Relaxed surfaces of ZnGa2O4 (Fd-3m)

Miller indices refer to the conventional cell with roughly a = 8.4 Å. A slab's termination, or an adsorbate's site, needn't be the most stable one. Unless it was free, the lattice is the bulk crystal's, which may come from another functional.

A (100) slab with OH added as an adsorbate (Ga16HO33Zn8, net moment 1 μB), relaxed in r2SCAN with the first 29 atoms held:
58
Lattice="8.3281 0 0 0 8.3281 0 0 0 22.2681" pbc="T T F"
Zn 1.041 7.287 6.348
O 1.897 2.177 6.646
O 0.185 4.069 6.646
O 6.151 6.431 6.646
O 4.259 8.143 6.646
O 8.146 0.182 6.666
O 2.264 6.064 6.666
O 6.406 1.922 6.848
O 4.004 4.324 6.848
Ga 6.136 0.007 6.857
Ga 8.321 2.192 6.857
Ga 2.089 4.054 6.857
Ga 4.274 6.239 6.857
Zn 3.125 1.043 7.635
Zn 7.285 5.203 7.635
O 6.367 0.099 8.805
O 8.229 1.961 8.805
Ga 6.232 2.096 8.775
Ga 4.178 4.15 8.775
O 2.181 4.285 8.805
O 4.043 6.147 8.805
O 4.256 2.174 8.878
O 6.154 4.072 8.878
O 0.12 6.366 8.893
O 1.962 8.208 8.893
Ga 8.31 0.018 8.953
Ga 2.1 6.228 8.953
Zn 1.041 3.123 9.884
Zn 5.205 7.287 9.884
Ga 6.263 4.194 10.763
O 4.061 0.111 10.935
Ga 4.138 2.082 10.856
O 6.146 2.228 10.855
O 4.295 4.079 10.863
O 1.988 6.351 10.887
O 0.093 8.242 10.895
Ga 2.068 0.024 11.003
O 2.182 1.997 11.006
O 8.19 4.264 10.98
O 6.343 6.115 10.989
Ga 0.017 6.273 11.004
Zn 7.291 1.069 12.124
Zn 3.172 5.283 12.081
O 2.294 0.147 12.938
O 4.082 1.934 12.89
Ga 0.032 4.167 12.924
O 8.187 6.091 12.914
Ga 4.199 8.23 12.875
O 1.978 4.062 13.015
Ga 6.274 6.353 12.955
Ga 1.999 2.034 13.064
O 0.096 2.292 13.129
O 4.37 6.353 13.121
O 6.089 8.236 13.124
O 6.45 4.403 13.373
Zn 5.187 3.175 13.489
O 2.453 2.736 14.83
H 1.663 3.001 15.319

A (100) slab with OH added as an adsorbate (Ga16HO33Zn8, net moment 1 μB), relaxed in HSE06+D4 with the first 29 atoms held:
58
Lattice="8.3281 0 0 0 8.3281 0 0 0 22.2681" pbc="T T F"
Zn 1.041 7.287 6.348
O 1.897 2.177 6.646
O 0.185 4.069 6.646
O 6.151 6.431 6.646
O 4.259 8.143 6.646
O 8.146 0.182 6.666
O 2.264 6.064 6.666
O 6.406 1.922 6.848
O 4.004 4.324 6.848
Ga 6.136 0.007 6.857
Ga 8.321 2.192 6.857
Ga 2.089 4.054 6.857
Ga 4.274 6.239 6.857
Zn 3.125 1.043 7.635
Zn 7.285 5.203 7.635
O 6.367 0.099 8.805
O 8.229 1.961 8.805
Ga 6.232 2.096 8.775
Ga 4.178 4.15 8.775
O 2.181 4.285 8.805
O 4.043 6.147 8.805
O 4.256 2.174 8.878
O 6.154 4.072 8.878
O 0.12 6.366 8.893
O 1.962 8.208 8.893
Ga 8.31 0.018 8.953
Ga 2.1 6.228 8.953
Zn 1.041 3.123 9.884
Zn 5.205 7.287 9.884
Ga 4.176 2.095 10.85
O 6.151 2.188 10.807
O 4.27 4.07 10.807
Ga 6.236 4.154 10.828
O 4.051 0.12 10.927
O 2.201 1.969 10.927
O 8.222 4.285 10.938
O 6.367 6.14 10.939
Ga 8.309 6.227 10.877
O 1.942 6.338 10.894
O 0.091 8.188 10.894
Ga 2.073 8.319 10.963
Zn 7.237 1.013 12.075
Zn 3.094 5.155 12.076
O 2.283 0.2 12.915
O 4.098 2.019 12.902
Ga 2.021 2.08 12.854
Ga 0.068 4.006 12.85
O 6.404 4.32 12.852
Ga 6.09 6.314 12.851
Ga 4.162 8.265 12.854
O 0.112 2.172 13.047
O 8.021 5.938 13.023
O 4.255 6.356 13.046
O 1.936 3.958 13.079
O 6.039 8.182 13.08
Zn 5.162 3.097 13.99
O 5.739 3.69 15.576
H 5.31 3.315 16.345
